Relaxed structures from a DFT study of these cases:
- bulk tetragonal (P4mm) PbTiO3; at -1% biaxial strain in its (001) plane
- bulk cubic perovskite SrRuO3; stress-free
- a shorted capacitor of tetragonal (P4mm) PbTiO3 (001) between SrO-ended SrRuO3(001) electrodes; 17 cation planes thick, ending in TiO2, at -1% biaxial strain, cubic perovskite SrRuO3 strained to fit the film, abrupt single-domain model

They can include metastable forms, forms that only their symmetry keeps from distorting, and reference structures, such as a clean host or a free molecule. Many lattices were held, and may come from another functional. Learned potentials proposed many of the starting structures, and made any amorphous part.

A periodic stack of film and electrode (36 O, 8 Pb, 3 Ru, 4 Sr and 9 Ti atoms), relaxed in r2SCAN+rVV10 with its third lattice vector free:
60
Lattice="3.8397 0 0 0 3.8397 0 0 0 48.7575" pbc="T T T"
Pb 0 0 0.091
O 1.92 0 1.874
O 0 1.92 1.874
Ti 1.92 1.92 2.089
O 1.92 1.92 3.935
Pb 0 0 4.167
O 1.92 0 5.944
O 0 1.92 5.944
Ti 1.92 1.92 6.156
O 1.92 1.92 8.004
Pb 0 0 8.237
O 1.92 0 10.015
O 0 1.92 10.015
Ti 1.92 1.92 10.228
O 1.92 1.92 12.076
Pb 0 0 12.309
O 1.92 0 14.089
O 0 1.92 14.089
Ti 1.92 1.92 14.303
O 1.92 1.92 16.15
Pb 0 0 16.382
O 1.92 0 18.161
O 0 1.92 18.161
Ti 1.92 1.92 18.374
O 1.92 1.92 20.222
Pb 0 0 20.453
O 1.92 0 22.23
O 0 1.92 22.23
Ti 1.92 1.92 22.442
O 1.92 1.92 24.29
Pb 0 0 24.524
O 1.92 0 26.301
O 0 1.92 26.301
Ti 1.92 1.92 26.512
O 1.92 1.92 28.361
Pb 0 0 28.601
O 1.92 0 30.402
O 0 1.92 30.402
Ti 1.92 1.92 30.576
O 1.92 1.92 32.394
Sr 0 0 32.629
O 1.92 0 34.39
O 0 1.92 34.39
Ru 1.92 1.92 34.485
O 1.92 1.92 36.468
Sr 0 0 36.556
O 1.92 0 38.495
O 0 1.92 38.495
Ru 1.92 1.92 38.545
O 1.92 1.92 40.526
Sr 0 0 40.613
O 1.92 0 42.554
O 0 1.92 42.554
Ru 1.92 1.92 42.654
O 1.92 1.92 44.583
Sr 0 0 44.803
O 1.92 0 46.549
O 0 1.92 46.549
Ti 1.92 1.92 46.778
O 1.92 1.92 48.62
